Relaxed structures: Fm-3m Au(111) on I4/m Ba2CaWO6(101)

8 cells of Au(111) on 2 of Ba2CaWO6(101), with [10-1] along [1-1-1]; the film is strained by +1.9% and +1.9% in the plane and −2.5% along its normal. The learned potential PET-MAD placed the film on the substrate, for up to three pairs of terminations. DFT then relaxed up to 6 Å on each side of the interface, with the rest of the substrate held and the rest of the film rigid, and the same atoms of each slab alone.

The interface (Au40Ba16Ca8O48W8), relaxed in r2SCAN+rVV10:
120
Lattice="2.9624 5.1322 0 -8.8871 5.1322 0 0 0 44.8" pbc="T T F"
Ca -2.919 1.754 7.101
O -1.496 3.023 8.025
O 0.345 5.072 8.138
O 1.183 2.422 8.185
O -1.655 7.59 8.15
O -5.774 4.977 8.254
Ba -8.71 5.051 8.253
O -4.398 7.852 8.316
Ba -3.119 5.246 8.37
W -5.933 3.435 9.245
W 0.031 3.427 9.186
O -0.244 1.865 10.307
O 1.444 4.055 10.342
O -1.266 4.375 10.341
O -4.449 4.07 10.388
O -7.19 4.331 10.435
Ba -5.905 6.843 10.414
O -3.021 6.987 10.437
Ba -0.035 6.853 10.576
Ca -0.007 0.009 11.706
Ca -2.955 5.131 11.726
Ba -5.925 3.426 12.914
Ba 0 3.426 12.914
O -2.962 3.284 13.014
O -4.605 6.041 12.983
O 1.32 6.041 12.983
O -7.321 6.085 13.046
O -1.396 6.085 13.046
O -5.925 8.416 13.014
W -2.962 1.715 14.123
W -5.925 6.847 14.123
O -1.566 2.477 15.201
O -5.925 5.278 15.232
O 0 5.278 15.232
O -4.529 7.609 15.201
Ba 0 0.004 15.333
O -4.282 2.521 15.263
Ba -2.962 5.136 15.333
O -7.245 7.653 15.263
Ca -5.925 3.425 16.542
Ca 0 3.425 16.542
Ba -2.962 1.714 17.752
O -1.643 4.329 17.821
Ba -5.925 6.846 17.752
O -4.605 9.461 17.821
O 0 1.571 17.852
O -4.359 4.373 17.884
O 1.566 4.373 17.884
O -2.962 6.704 17.852
W 0 0.002 18.961
W -2.962 5.135 18.961
O -7.491 5.896 20.039
O -1.566 5.896 20.039
O -1.32 0.808 20.101
O -2.962 3.566 20.07
O -4.282 5.941 20.101
O -5.925 8.698 20.07
Ba -5.925 3.424 20.171
Ba 0 3.424 20.171
Ca -5.921 6.847 21.387
Ca -0.006 6.846 21.379
Ba -2.938 5.119 22.518
Ba -0.014 0.012 22.684
O 1.271 2.519 22.676
O -1.456 2.744 22.726
O 0.08 4.98 22.653
O -1.733 7.627 22.664
O -4.431 7.978 22.712
O -5.726 5.011 22.77
W 0.021 3.414 23.87
W -2.999 8.561 23.877
O 1.447 4.136 24.815
Ba 0.161 6.738 24.803
O -3.288 6.907 24.846
O -0.132 1.885 24.902
O -4.394 3.84 24.93
O -1.294 4.402 24.895
Ba -6.07 6.926 24.875
O -7.093 4.402 24.956
Ca -3.007 5.105 25.953
Au 0.077 3.348 28.207
Au 1.598 5.895 28.246
Au -2.855 8.48 28.25
Au -7.344 5.908 28.26
Au -5.862 8.505 28.272
Au -2.847 3.283 28.395
Au -1.334 5.917 28.388
Au -4.458 5.988 28.421
Au 0.077 1.644 30.598
Au -4.373 4.207 30.64
Au -1.384 4.197 30.649
Au 1.553 4.21 30.602
Au -2.879 6.793 30.641
Au -4.364 9.341 30.607
Au 0.12 6.748 30.683
Au -5.902 6.806 30.664
Au -1.385 2.489 32.938
Au -5.828 5.055 32.938
Au -2.866 5.055 32.938
Au 0.097 5.055 32.938
Au -7.309 7.621 32.938
Au -4.347 7.621 32.938
Au -1.385 7.621 32.938
Au -5.828 10.187 32.938
Au -2.869 3.342 35.242
Au 0.094 3.342 35.242
Au -7.312 5.908 35.242
Au -4.35 5.908 35.242
Au -1.388 5.908 35.242
Au 1.575 5.908 35.242
Au -5.831 8.475 35.242
Au -2.869 8.475 35.242
Au 0.094 1.633 37.598
Au -4.349 4.199 37.598
Au -1.387 4.199 37.598
Au 1.575 4.199 37.598
Au -5.83 6.765 37.598
Au -2.868 6.765 37.598
Au 0.094 6.765 37.598
Au -4.349 9.331 37.598

The strained slab of Fm-3m Au(111) alone (Au40), relaxed in r2SCAN+rVV10:
40
Lattice="2.9624 5.1322 0 -8.8871 5.1322 0 0 0 22.4" pbc="T T F"
Au -2.889 3.366 6.583
Au 0.073 3.365 6.582
Au -7.33 5.934 6.582
Au -4.37 5.933 6.583
Au -1.408 5.931 6.583
Au 1.556 5.931 6.583
Au -5.85 8.501 6.583
Au -2.889 8.499 6.583
Au 0.072 1.657 8.899
Au -4.371 4.224 8.899
Au -1.409 4.223 8.899
Au 1.552 4.223 8.899
Au -5.852 6.791 8.899
Au -2.89 6.79 8.899
Au 0.072 6.789 8.898
Au -4.371 9.357 8.899
Au -1.397 2.507 11.199
Au -5.84 5.073 11.199
Au -2.878 5.073 11.199
Au 0.084 5.073 11.199
Au -7.321 7.639 11.199
Au -4.359 7.639 11.199
Au -1.397 7.639 11.199
Au -5.84 10.206 11.199
Au -2.881 3.361 13.503
Au 0.081 3.361 13.503
Au -7.324 5.927 13.503
Au -4.362 5.927 13.503
Au -1.4 5.927 13.503
Au 1.563 5.927 13.503
Au -5.843 8.493 13.503
Au -2.881 8.493 13.503
Au 0.082 1.651 15.859
Au -4.361 4.218 15.859
Au -1.399 4.218 15.859
Au 1.563 4.218 15.859
Au -5.843 6.784 15.859
Au -2.88 6.784 15.859
Au 0.082 6.784 15.859
Au -4.361 9.35 15.859
